Relaxed structures: Cmcm ZrSi2(010) on P-1 CaGe2O5(10-1)

6 cells of ZrSi2(010) on 2 of CaGe2O5(10-1), with [10-2] along [101]; the film is strained by +1.2% and −4.6% in the plane and +1.7% along its normal. The learned potential PET-MAD placed the film on the substrate, for up to three pairs of terminations. DFT then relaxed up to 6 Å on each side of the interface, with the rest of the substrate held and the rest of the film rigid, and the same atoms of each slab alone.

The interface (16 Ca, 32 Ge, 80 O, 48 Si and 24 Zr atoms), relaxed in r2SCAN+rVV10:
200
Lattice="-3.3501 7.0681 0 -7.7013 -7.0681 0 0 0 46.08" pbc="T T F"
O -6.923 -5.094 6.67
O -4.748 1.974 6.67
O -7.835 0.738 6.874
O -2.309 0.738 6.874
Ca -7.86 -3.147 7.191
Ca -5.684 3.921 7.191
Ge -8.792 1.95 7.652
Ge -3.266 1.95 7.652
Ca -5.926 0.457 7.889
Ca -0.4 0.457 7.889
O -5.967 -3.442 8.27
O -3.791 3.626 8.27
O -6.898 2.581 8.442
O -1.372 2.581 8.442
O -7.308 -1.345 8.807
O -1.782 -1.345 8.807
O -10.135 -1.432 8.91
O -4.609 -1.432 8.91
O -9.219 1.094 9.248
O -3.694 1.094 9.248
Ge -8.737 -0.596 9.529
Ge -3.211 -0.596 9.529
Ge -5.997 -2.437 9.81
Ge -3.821 4.631 9.81
Ge -8.875 -4.336 10.165
Ge -6.7 2.732 10.165
O -7.423 -3.458 10.619
O -5.247 3.61 10.619
O -6.378 1.099 10.729
O -0.852 1.099 10.729
O -4.76 -3.534 10.817
O -2.585 3.534 10.817
O -5.973 -1.397 11.3
O -8.57 -0.533 11.269
O -3.044 -0.534 11.269
O -3.797 5.671 11.3
Ca -6.291 -5.282 11.639
Ca -4.116 1.787 11.639
Ge -6.932 -0.102 12.151
Ge -1.407 -0.102 12.151
Ca -9.739 -1.989 12.654
Ca -4.213 -1.989 12.654
O -7.445 -6.807 13.039
O -5.269 0.261 13.039
O -7.866 1.227 12.97
O -2.34 1.227 12.97
O -5.709 -3.67 13.483
O -3.534 3.397 13.483
O -8.553 -3.828 13.625
O -7.521 -1.279 13.611
O -1.995 -1.279 13.611
O -6.378 3.24 13.625
Ge -7.147 -2.923 14.143
Ge -4.971 4.145 14.143
Ge -7.815 2.271 14.463
Ge -2.289 2.271 14.463
Ge -7.308 -6.671 14.784
Ge -5.132 0.397 14.784
O -10.284 -1.247 15.315
O -4.758 -1.247 15.315
O -9.251 1.302 15.302
O -3.726 1.302 15.302
O -6.57 1.145 15.443
O -1.044 1.145 15.443
O -7.01 -2.786 15.887
O -4.835 4.282 15.887
O -4.413 -3.752 15.957
O -2.238 3.316 15.957
Ca -8.066 -0.537 16.273
Ca -2.541 -0.537 16.273
Ge -5.347 -2.424 16.776
Ge -3.171 4.644 16.776
Ca -8.153 -4.311 17.279
Ca -5.977 2.757 17.279
O -6.28 -1.095 17.595
O -4.105 5.973 17.595
O -9.209 -2.061 17.664
O -3.683 -2.061 17.664
O -7.474 1.075 18.108
O -1.948 1.075 18.108
O -6.968 -6.15 18.25
O -5.935 -3.601 18.236
O -4.792 0.918 18.25
O -3.76 3.467 18.236
Ge -8.911 1.823 18.768
Ge -3.386 1.823 18.768
Ge -6.229 -0.051 19.088
Ge -0.703 -0.051 19.088
Ge -3.543 -1.953 19.408
Ge -9.088 -1.918 19.409
O -7.68 -1.001 19.908
O -2.156 -1.016 19.934
O -6.478 3.479 19.936
O -8.715 -3.528 20.016
O -4.985 -1.213 20.077
O -2.819 5.894 20.091
O -8.767 1.93 20.499
O -3.265 1.996 20.517
O -6.106 0.987 20.552
O -0.638 1.036 20.561
Ca -6.548 -2.806 20.909
Ca -4.318 4.269 20.989
Ge -7.101 2.234 21.364
Ge -1.637 2.286 21.452
Ca -9.9 0.427 21.875
Ca -4.35 0.386 21.888
O -4.659 -3.413 22.072
O -7.609 -4.37 22.334
O -5.4 2.685 22.321
O -2.525 3.677 22.32
O -7.631 1.131 22.769
O -2.203 1.112 22.801
O -8.687 -1.284 22.902
O -5.907 -1.252 22.892
O -3.834 5.914 22.933
O -3.282 -1.281 23.13
Ge -4.603 -2.43 23.5
Ge -2.408 4.919 23.654
Ge -7.332 -0.373 23.759
Ge -1.859 -0.321 23.875
Ge -7.265 -4.376 24.017
Ge -5.395 2.658 24.045
O -6.855 -6.012 24.489
O -5.929 -3.281 24.545
O -5.258 1.018 24.622
O -6.813 3.602 24.63
O -8.325 -3.573 25.148
O -4.333 3.605 25.087
Zr -2.484 3.855 26.235
Zr -10.034 0.397 26.439
Zr -6.276 0.376 26.38
Zr -6.551 -3.152 26.591
Zr -6.071 3.906 26.609
Zr -2.604 0.306 26.67
Si -4.579 -1.426 27.26
Si -8.067 2.115 27.311
Si -8.472 -5.002 27.41
Si -8.295 -1.375 27.36
Si -4.15 5.66 27.385
Si -4.351 2.082 27.479
Si -8.374 -3.195 28.855
Si -4.656 -3.184 28.875
Si -4.5 0.284 28.924
Si -8.172 0.364 28.898
Si -4.275 3.879 28.93
Si -0.792 0.328 28.961
Zr -6.577 -4.955 29.76
Zr -10.081 -1.427 29.781
Zr -6.434 -1.448 29.753
Zr -2.724 -1.447 29.763
Zr -6.245 2.103 29.764
Zr -2.562 2.071 29.794
Si -8.42 -4.97 31.919
Si -6.497 -3.204 31.942
Si -8.254 -1.436 31.919
Si -4.57 -1.436 31.919
Si -10.014 0.33 31.942
Si -6.33 0.33 31.942
Si -2.646 0.33 31.942
Si -8.087 2.098 31.919
Si -4.403 2.098 31.919
Si -6.163 3.864 31.942
Si -2.479 3.864 31.942
Si -4.236 5.632 31.919
Zr -8.339 -3.202 34.089
Zr -4.655 -3.202 34.089
Zr -8.172 0.332 34.089
Zr -4.488 0.332 34.089
Zr -0.804 0.332 34.089
Zr -4.321 3.866 34.089
Si -6.58 -4.968 34.916
Si -10.097 -1.434 34.916
Si -6.413 -1.434 34.916
Si -2.729 -1.434 34.916
Si -6.246 2.1 34.916
Si -2.562 2.1 34.916
Si -6.496 -3.2 36.486
Si -10.013 0.334 36.486
Si -6.33 0.334 36.486
Si -2.646 0.334 36.486
Si -6.163 3.868 36.486
Si -2.479 3.868 36.486
Zr -8.422 -4.969 37.248
Zr -8.255 -1.435 37.248
Zr -4.572 -1.435 37.248
Zr -8.088 2.099 37.248
Zr -4.405 2.099 37.248
Zr -4.238 5.633 37.248
Si -6.583 -4.979 39.436
Si -10.1 -1.445 39.436
Si -6.416 -1.445 39.436
Si -2.733 -1.445 39.436
Si -6.25 2.089 39.436
Si -2.566 2.089 39.436
Si -8.329 -3.198 39.458
Si -4.645 -3.198 39.458
Si -8.162 0.336 39.458
Si -4.478 0.336 39.458
Si -0.794 0.336 39.458
Si -4.311 3.87 39.458

The strained slab of Cmcm ZrSi2(010) alone (48 Si and 24 Zr atoms), relaxed in r2SCAN+rVV10:
72
Lattice="-3.3501 7.0681 0 -7.7013 -7.0681 0 0 0 25.92" pbc="T T F"
Si -8.337 -4.944 5.517
Si -4.466 2.083 5.517
Zr -6.539 -3.238 6.533
Zr -6.264 0.377 6.534
Zr -2.599 0.493 6.484
Zr -2.503 3.714 6.483
Zr -10.073 0.397 6.606
Zr -6.08 3.81 6.606
Si -8.278 -1.432 7.195
Si -4.525 -1.429 7.197
Si -8.077 2.103 7.206
Si -4.226 5.638 7.285
Si -8.352 -3.334 8.563
Si -4.451 0.474 8.563
Si -0.784 0.514 8.574
Si -4.318 3.693 8.574
Si -4.636 -3.184 8.754
Si -8.168 0.322 8.754
Zr -6.538 -4.947 9.613
Zr -10.112 -1.456 9.575
Zr -6.402 -1.431 9.588
Zr -2.692 -1.406 9.574
Zr -6.265 2.085 9.613
Zr -2.551 2.104 9.651
Si -8.41 -4.964 11.747
Si -8.243 -1.43 11.747
Si -4.559 -1.43 11.747
Si -8.076 2.104 11.747
Si -4.392 2.104 11.747
Si -4.225 5.638 11.747
Si -6.486 -3.198 11.769
Si -10.003 0.336 11.769
Si -6.319 0.336 11.769
Si -2.635 0.336 11.769
Si -6.152 3.87 11.769
Si -2.469 3.87 11.769
Zr -8.328 -3.197 13.917
Zr -4.644 -3.197 13.917
Zr -8.161 0.337 13.917
Zr -4.478 0.337 13.917
Zr -0.794 0.337 13.917
Zr -4.311 3.872 13.917
Si -6.569 -4.963 14.744
Si -10.086 -1.429 14.744
Si -6.402 -1.429 14.744
Si -2.718 -1.429 14.744
Si -6.236 2.105 14.744
Si -2.552 2.106 14.744
Si -6.486 -3.194 16.314
Si -10.003 0.34 16.314
Si -6.319 0.34 16.314
Si -2.635 0.34 16.314
Si -6.152 3.874 16.314
Si -2.468 3.874 16.314
Zr -8.412 -4.963 17.076
Zr -8.245 -1.429 17.076
Zr -4.561 -1.429 17.076
Zr -8.078 2.105 17.076
Zr -4.394 2.105 17.076
Zr -4.227 5.639 17.076
Si -6.573 -4.973 19.264
Si -8.318 -3.192 19.286
Si -4.634 -3.192 19.286
Si -10.09 -1.439 19.264
Si -6.406 -1.439 19.264
Si -2.722 -1.439 19.264
Si -8.151 0.342 19.286
Si -4.468 0.342 19.286
Si -0.784 0.342 19.286
Si -6.239 2.095 19.264
Si -2.555 2.095 19.264
Si -4.301 3.876 19.286

The interface (16 Ca, 32 Ge, 80 O, 48 Si and 24 Zr atoms), relaxed in r2SCAN+rVV10:
200
Lattice="-3.3501 7.0681 0 -7.7013 -7.0681 0 0 0 46.08" pbc="T T F"
O -6.923 -5.094 6.533
O -4.748 1.974 6.533
O -7.835 0.738 6.737
O -2.309 0.738 6.737
Ca -7.86 -3.147 7.054
Ca -5.684 3.921 7.054
Ge -8.792 1.95 7.515
Ge -3.266 1.95 7.515
Ca -5.926 0.457 7.752
Ca -0.4 0.457 7.752
O -5.967 -3.442 8.132
O -3.791 3.626 8.132
O -6.898 2.581 8.305
O -1.372 2.581 8.305
O -7.308 -1.345 8.67
O -1.782 -1.345 8.67
O -10.135 -1.432 8.773
O -4.609 -1.432 8.773
O -9.219 1.094 9.11
O -3.694 1.094 9.11
Ge -8.737 -0.596 9.392
Ge -3.211 -0.596 9.392
Ge -5.997 -2.437 9.673
Ge -3.821 4.631 9.673
Ge -8.875 -4.336 10.028
Ge -6.7 2.732 10.028
O -7.423 -3.458 10.481
O -5.247 3.61 10.481
O -6.378 1.099 10.592
O -0.852 1.099 10.592
O -4.76 -3.534 10.68
O -2.585 3.534 10.68
O -8.57 -0.533 11.132
O -3.044 -0.534 11.132
O -5.973 -1.397 11.163
O -3.797 5.671 11.163
Ca -6.291 -5.282 11.501
Ca -4.116 1.787 11.501
Ge -6.932 -0.102 12.013
Ge -1.407 -0.102 12.013
Ca -9.739 -1.989 12.516
Ca -4.213 -1.989 12.516
O -7.866 1.227 12.832
O -2.34 1.227 12.832
O -7.445 -6.807 12.902
O -5.269 0.261 12.902
O -5.709 -3.67 13.346
O -3.534 3.397 13.346
O -8.553 -3.828 13.487
O -7.521 -1.279 13.474
O -1.995 -1.279 13.474
O -6.378 3.24 13.487
Ge -7.147 -2.923 14.005
Ge -4.971 4.145 14.005
Ge -7.815 2.271 14.326
Ge -2.289 2.271 14.326
Ge -7.308 -6.671 14.646
Ge -5.132 0.397 14.646
O -10.284 -1.247 15.178
O -4.758 -1.247 15.178
O -9.251 1.302 15.164
O -3.726 1.302 15.164
O -6.57 1.145 15.306
O -1.044 1.145 15.306
O -7.01 -2.786 15.75
O -4.835 4.282 15.75
O -4.413 -3.752 15.819
O -2.238 3.316 15.819
Ca -8.066 -0.537 16.136
Ca -2.541 -0.537 16.136
Ge -5.347 -2.424 16.638
Ge -3.171 4.644 16.638
Ca -8.153 -4.311 17.141
Ca -5.977 2.757 17.141
O -9.209 -2.061 17.527
O -3.683 -2.061 17.527
O -6.28 -1.095 17.457
O -4.105 5.973 17.457
O -7.474 1.075 17.971
O -1.948 1.075 17.971
O -6.968 -6.15 18.112
O -5.935 -3.601 18.099
O -4.792 0.918 18.112
O -3.76 3.467 18.099
Ge -8.911 1.823 18.63
Ge -3.386 1.823 18.63
Ge -6.229 -0.051 18.951
Ge -0.703 -0.051 18.951
Ge -9.084 -1.922 19.276
Ge -3.548 -1.95 19.272
O -7.683 -0.997 19.772
O -2.158 -1.01 19.8
O -6.499 3.502 19.844
O -8.688 -3.533 19.875
O -4.985 -1.207 19.95
O -2.83 5.868 19.956
O -6.12 1 20.405
O -0.597 1.039 20.41
O -8.774 1.978 20.372
O -3.253 1.981 20.366
Ca -4.358 4.213 20.811
Ca -6.535 -2.774 20.855
Ge -7.128 2.2 21.291
Ge -1.602 2.284 21.274
Ca -9.864 0.406 21.733
Ca -4.357 0.39 21.718
O -4.641 -3.434 22.087
O -2.565 3.626 22.11
O -7.583 -4.363 22.232
O -5.453 2.628 22.197
O -7.715 1.026 22.604
O -2.17 1.077 22.558
O -8.705 -1.387 22.663
O -5.918 -1.26 22.789
O -3.834 5.854 22.893
O -3.271 -1.181 23.081
Ge -2.396 4.813 23.421
Ge -4.577 -2.342 23.45
Ge -7.404 -0.447 23.685
Ge -1.828 -0.219 23.727
Ge -7.196 -4.383 23.913
Ge -5.362 2.579 23.929
O -6.658 -6.014 24.285
O -5.715 0.913 24.41
O -5.918 -3.232 24.513
O -6.574 3.752 24.62
O -3.881 2.895 24.705
O -8.579 -4.106 24.95
Si -9.544 -2.741 25.693
Si -9.66 0.787 25.988
Si -2.204 0.552 26.093
Si -5.88 0.811 26.135
Si -5.892 4.354 26.248
Si -6.082 -2.767 26.294
Zr -7.823 -0.918 26.94
Zr -3.941 2.587 26.932
Zr -8.059 -4.552 27.127
Zr -7.69 2.525 27.137
Zr -3.745 6.016 27.114
Zr -4.212 -0.973 27.178
Si -6.169 -4.553 29.224
Si -7.93 -2.772 29.231
Si -9.656 -1.008 29.198
Si -6.018 -1.011 29.223
Si -2.299 -1.006 29.211
Si -0.393 0.733 29.249
Si -7.763 0.75 29.239
Si -4.063 0.785 29.237
Si -5.818 2.534 29.198
Si -2.157 2.514 29.208
Si -3.902 4.268 29.239
Si -4.254 -2.793 29.275
Zr -6.082 -2.782 31.412
Zr -9.599 0.752 31.412
Zr -5.915 0.752 31.412
Zr -2.232 0.752 31.412
Zr -5.748 4.287 31.412
Zr -2.065 4.287 31.412
Si -8.007 -4.548 32.239
Si -7.84 -1.014 32.239
Si -4.156 -1.014 32.239
Si -7.673 2.521 32.239
Si -3.989 2.521 32.239
Si -3.823 6.054 32.239
Si -7.921 -2.781 33.793
Si -4.238 -2.781 33.793
Si -7.755 0.753 33.793
Si -4.071 0.753 33.793
Si -0.387 0.753 33.793
Si -3.904 4.287 33.793
Zr -6.164 -4.548 34.623
Zr -9.681 -1.014 34.623
Zr -5.997 -1.014 34.623
Zr -2.313 -1.014 34.623
Zr -5.83 2.52 34.623
Zr -2.146 2.52 34.623
Si -8.005 -4.548 36.761
Si -6.082 -2.783 36.796
Si -7.839 -1.014 36.761
Si -4.155 -1.014 36.761
Si -9.599 0.752 36.796
Si -5.915 0.752 36.796
Si -2.231 0.751 36.796
Si -7.672 2.52 36.761
Si -3.988 2.52 36.761
Si -5.748 4.285 36.796
Si -2.065 4.285 36.796
Si -3.821 6.054 36.761
Zr -7.925 -2.782 38.901
Zr -4.242 -2.782 38.901
Zr -7.759 0.752 38.901
Zr -4.075 0.752 38.901
Zr -0.391 0.752 38.901
Zr -3.908 4.287 38.901
Si -6.167 -4.55 39.567
Si -9.684 -1.016 39.567
Si -6 -1.016 39.567
Si -2.317 -1.016 39.567
Si -5.834 2.518 39.567
Si -2.15 2.518 39.567

The strained slab of Cmcm ZrSi2(010) alone (48 Si and 24 Zr atoms), relaxed in r2SCAN+rVV10:
72
Lattice="-3.3501 7.0681 0 -7.7013 -7.0681 0 0 0 26.88" pbc="T T F"
Si -6.044 -2.823 6.829
Si -9.561 0.711 6.83
Si -5.878 0.711 6.831
Si -2.194 0.711 6.828
Si -5.711 4.245 6.83
Si -2.027 4.245 6.833
Zr -7.969 -4.59 7.539
Zr -7.803 -1.056 7.539
Zr -4.119 -1.056 7.539
Zr -7.636 2.478 7.539
Zr -3.952 2.478 7.539
Zr -3.786 6.012 7.539
Si -6.128 -4.59 9.653
Si -7.886 -2.823 9.684
Si -4.202 -2.823 9.684
Si -9.645 -1.056 9.653
Si -5.961 -1.056 9.653
Si -2.277 -1.056 9.653
Si -7.719 0.711 9.684
Si -4.035 0.711 9.684
Si -0.352 0.711 9.684
Si -5.794 2.478 9.653
Si -2.11 2.478 9.653
Si -3.869 4.245 9.684
Zr -6.044 -2.823 11.838
Zr -9.561 0.711 11.838
Zr -5.877 0.711 11.838
Zr -2.193 0.711 11.838
Zr -5.71 4.245 11.838
Zr -2.027 4.245 11.838
Si -7.969 -4.589 12.665
Si -7.802 -1.055 12.665
Si -4.118 -1.055 12.665
Si -7.635 2.479 12.665
Si -3.951 2.479 12.665
Si -3.784 6.013 12.665
Si -7.883 -2.823 14.218
Si -4.199 -2.823 14.218
Si -7.716 0.711 14.218
Si -4.033 0.711 14.218
Si -0.349 0.711 14.218
Si -3.866 4.245 14.218
Zr -6.126 -4.59 15.049
Zr -9.643 -1.056 15.049
Zr -5.959 -1.056 15.049
Zr -2.275 -1.056 15.049
Zr -5.792 2.478 15.049
Zr -2.108 2.478 15.049
Si -7.967 -4.59 17.186
Si -6.044 -2.824 17.222
Si -7.8 -1.056 17.186
Si -4.117 -1.056 17.186
Si -9.561 0.71 17.222
Si -5.877 0.71 17.222
Si -2.193 0.71 17.222
Si -7.634 2.478 17.186
Si -3.95 2.478 17.186
Si -5.71 4.244 17.222
Si -2.027 4.244 17.222
Si -3.783 6.012 17.186
Zr -7.887 -2.823 19.326
Zr -4.203 -2.823 19.326
Zr -7.721 0.711 19.326
Zr -4.037 0.711 19.326
Zr -0.353 0.711 19.326
Zr -3.87 4.245 19.326
Si -6.129 -4.591 19.992
Si -9.646 -1.057 19.992
Si -5.962 -1.057 19.992
Si -2.278 -1.057 19.992
Si -5.795 2.477 19.992
Si -2.112 2.477 19.992

The interface (16 Ca, 32 Ge, 80 O, 48 Si and 24 Zr atoms), relaxed in r2SCAN+rVV10:
200
Lattice="-3.3501 7.0681 0 -7.7013 -7.0681 0 0 0 46.08" pbc="T T F"
O -6.923 -5.094 6.95
O -4.748 1.974 6.95
O -7.835 0.738 7.154
O -2.309 0.738 7.154
Ca -7.86 -3.147 7.471
Ca -5.684 3.921 7.471
Ge -8.792 1.95 7.932
Ge -3.266 1.95 7.932
Ca -5.926 0.457 8.169
Ca -0.4 0.457 8.169
O -5.967 -3.442 8.549
O -3.791 3.626 8.549
O -6.898 2.581 8.721
O -1.372 2.581 8.721
O -7.308 -1.345 9.087
O -1.782 -1.345 9.087
O -10.135 -1.432 9.19
O -4.609 -1.432 9.19
O -9.219 1.094 9.527
O -3.694 1.094 9.527
Ge -8.737 -0.596 9.809
Ge -3.211 -0.596 9.809
Ge -5.997 -2.437 10.09
Ge -3.821 4.631 10.09
Ge -8.875 -4.336 10.445
Ge -6.7 2.732 10.445
O -7.423 -3.458 10.898
O -5.247 3.61 10.898
O -6.378 1.099 11.008
O -0.852 1.099 11.008
O -4.76 -3.534 11.097
O -2.585 3.534 11.097
O -8.57 -0.533 11.549
O -3.044 -0.534 11.549
O -5.973 -1.397 11.579
O -3.797 5.671 11.579
Ca -6.291 -5.282 11.918
Ca -4.116 1.787 11.918
Ge -6.932 -0.102 12.43
Ge -1.407 -0.102 12.43
Ca -9.739 -1.989 12.933
Ca -4.213 -1.989 12.933
O -7.866 1.227 13.249
O -2.34 1.227 13.249
O -7.445 -6.807 13.319
O -5.269 0.261 13.319
O -5.709 -3.67 13.763
O -3.534 3.397 13.763
O -8.553 -3.828 13.904
O -7.521 -1.279 13.89
O -1.995 -1.279 13.89
O -6.378 3.24 13.904
Ge -7.147 -2.923 14.422
Ge -4.971 4.145 14.422
Ge -7.815 2.271 14.743
Ge -2.289 2.271 14.743
Ge -7.308 -6.671 15.063
Ge -5.132 0.397 15.063
O -10.284 -1.247 15.595
O -4.758 -1.247 15.595
O -9.251 1.302 15.581
O -3.726 1.302 15.581
O -6.57 1.145 15.723
O -1.044 1.145 15.723
O -4.413 -3.752 16.236
O -7.01 -2.786 16.167
O -2.238 3.316 16.236
O -4.835 4.282 16.167
Ca -8.066 -0.537 16.552
Ca -2.541 -0.537 16.552
Ge -5.347 -2.424 17.055
Ge -3.171 4.644 17.055
Ca -8.153 -4.311 17.558
Ca -5.977 2.757 17.558
O -9.209 -2.061 17.944
O -3.683 -2.061 17.944
O -6.28 -1.095 17.874
O -4.105 5.973 17.874
O -7.474 1.075 18.388
O -1.948 1.075 18.388
O -6.968 -6.15 18.529
O -5.935 -3.601 18.516
O -4.792 0.918 18.529
O -3.76 3.467 18.516
Ge -8.911 1.823 19.047
Ge -3.386 1.823 19.047
Ge -6.229 -0.051 19.368
Ge -0.703 -0.051 19.368
Ge -9.089 -1.869 19.675
Ge -3.549 -1.928 19.703
O -8.703 -3.505 20.22
O -7.683 -0.986 20.198
O -2.139 -1.017 20.209
O -4.993 -1.18 20.357
O -6.509 3.549 20.365
O -2.84 5.86 20.379
O -6.146 1.043 20.84
O -0.631 1.03 20.773
O -8.8 1.998 20.787
O -3.224 1.989 20.808
Ca -6.537 -2.787 21.319
Ca -4.392 4.2 21.392
Ge -1.535 2.37 21.538
Ge -7.165 2.277 21.756
Ca -9.96 0.412 22.14
Ca -4.354 0.451 22.178
O -7.687 -4.437 22.539
O -4.774 -3.412 22.586
O -2.493 3.458 22.691
O -5.512 2.532 22.802
O -8.724 -1.42 23.029
O -5.961 -1.121 23.035
O -7.835 1.082 23.009
O -3.183 -1.374 23.124
O -3.721 5.679 23.148
O -1.695 0.948 23.212
Ge -7.431 -0.443 23.813
Ge -4.631 -2.223 23.923
Ge -1.792 -0.673 24.009
Ge -2.354 4.751 23.977
Ge -8.232 -4.895 24.159
O -4.113 0.856 24.627
Ge -5.348 2.41 24.576
O -7.293 -6.286 24.8
O -7.302 -3.465 24.832
O -6.873 3.68 24.965
O -4.08 3.712 24.957
O -1.844 2.48 25.3
Si -7.595 0.015 26.171
Si -3.957 0.379 26.234
Si -7.023 -3.359 26.447
Si -9.383 -1.665 26.378
Si -5.491 -1.47 26.41
Si -1.88 -0.824 26.434
Si -7.355 -6.684 26.453
Si -3.87 -3.341 26.629
Si -4.094 3.788 26.645
Si -1.805 1.762 26.776
Si -8.814 1.936 26.814
Si -5.635 1.897 26.907
Zr -7.466 -1.585 28.478
Zr -3.422 5.568 28.492
Zr -7.527 -5.049 28.646
Zr -3.749 -1.49 28.568
Zr -3.6 2.016 28.723
Zr -7.252 2.06 28.926
Si -9.362 -3.274 29.497
Si -5.681 -3.236 29.519
Si -9.158 0.219 29.493
Si -5.521 0.211 29.491
Si -1.801 0.253 29.494
Si -5.32 3.826 29.524
Si -5.744 -5.046 31.058
Si -9.261 -1.512 31.058
Si -5.577 -1.512 31.058
Si -1.894 -1.512 31.058
Si -5.411 2.022 31.058
Si -1.727 2.022 31.058
Zr -7.67 -6.813 31.889
Zr -7.504 -3.279 31.889
Zr -3.82 -3.279 31.889
Zr -7.337 0.255 31.889
Zr -3.653 0.255 31.889
Zr -3.486 3.789 31.889
Si -9.345 -3.28 34.035
Si -5.662 -3.28 34.035
Si -9.179 0.254 34.035
Si -5.495 0.254 34.035
Si -1.811 0.254 34.035
Si -5.328 3.788 34.035
Si -7.589 -5.048 34.058
Si -7.422 -1.514 34.058
Si -3.738 -1.514 34.058
Si -7.255 2.02 34.058
Si -3.571 2.02 34.058
Si -3.404 5.554 34.058
Zr -5.747 -5.046 36.176
Zr -9.264 -1.512 36.176
Zr -5.58 -1.512 36.176
Zr -1.896 -1.512 36.176
Zr -5.413 2.022 36.176
Zr -1.729 2.023 36.176
Si -7.672 -6.812 37.119
Si -7.506 -3.278 37.119
Si -3.822 -3.278 37.119
Si -7.339 0.256 37.119
Si -3.655 0.256 37.119
Si -3.488 3.79 37.119
Si -7.591 -5.043 38.827
Si -7.425 -1.509 38.827
Si -3.741 -1.509 38.827
Si -7.258 2.025 38.827
Si -3.574 2.025 38.827
Si -3.407 5.559 38.827
Zr -9.352 -3.275 39.169
Zr -5.668 -3.275 39.169
Zr -9.185 0.259 39.169
Zr -5.501 0.259 39.169
Zr -1.817 0.259 39.169
Zr -5.335 3.793 39.169

The strained slab of Cmcm ZrSi2(010) alone (48 Si and 24 Zr atoms), relaxed in r2SCAN+rVV10:
72
Lattice="-3.3501 7.0681 0 -7.7013 -7.0681 0 0 0 25.92" pbc="T T F"
Si -7.736 -6.91 6.579
Si -5.818 -5.15 6.63
Si -7.569 -3.376 6.579
Si -3.885 -3.376 6.579
Si -9.335 -1.616 6.63
Si -5.651 -1.616 6.63
Si -1.967 -1.616 6.63
Si -7.402 0.158 6.579
Si -3.718 0.158 6.579
Si -5.484 1.918 6.63
Si -1.8 1.918 6.63
Si -3.551 3.692 6.579
Zr -7.658 -5.146 8.846
Zr -7.491 -1.612 8.846
Zr -3.808 -1.612 8.846
Zr -7.325 1.922 8.846
Zr -3.641 1.922 8.846
Zr -3.474 5.456 8.846
Si -9.417 -3.378 9.608
Si -5.733 -3.378 9.608
Si -9.25 0.156 9.608
Si -5.566 0.156 9.608
Si -1.883 0.156 9.608
Si -5.4 3.69 9.608
Si -5.816 -5.146 11.176
Si -9.333 -1.612 11.176
Si -5.649 -1.612 11.176
Si -1.966 -1.612 11.176
Si -5.483 1.922 11.176
Si -1.799 1.922 11.176
Zr -7.742 -6.913 12.007
Zr -7.576 -3.379 12.007
Zr -3.892 -3.379 12.007
Zr -7.409 0.155 12.007
Zr -3.725 0.155 12.007
Zr -3.558 3.689 12.007
Si -7.661 -5.148 14.176
Si -9.418 -3.38 14.154
Si -5.734 -3.38 14.154
Si -7.494 -1.614 14.176
Si -3.81 -1.614 14.176
Si -9.251 0.154 14.154
Si -5.567 0.154 14.154
Si -1.883 0.154 14.154
Si -7.327 1.92 14.176
Si -3.643 1.92 14.176
Si -5.4 3.688 14.154
Si -3.476 5.454 14.176
Zr -5.819 -5.146 16.294
Zr -9.336 -1.611 16.294
Zr -5.652 -1.612 16.294
Zr -1.968 -1.611 16.294
Zr -5.485 1.922 16.294
Zr -1.801 1.922 16.294
Si -7.745 -6.912 17.237
Si -7.578 -3.378 17.237
Si -3.894 -3.378 17.237
Si -7.411 0.156 17.237
Si -3.727 0.156 17.237
Si -3.56 3.69 17.237
Si -7.664 -5.143 18.945
Si -7.497 -1.609 18.945
Si -3.813 -1.609 18.945
Si -7.33 1.925 18.945
Si -3.646 1.925 18.945
Si -3.479 5.459 18.945
Zr -9.424 -3.375 19.288
Zr -5.74 -3.375 19.288
Zr -9.257 0.159 19.288
Zr -5.573 0.159 19.288
Zr -1.89 0.159 19.288
Zr -5.407 3.693 19.288
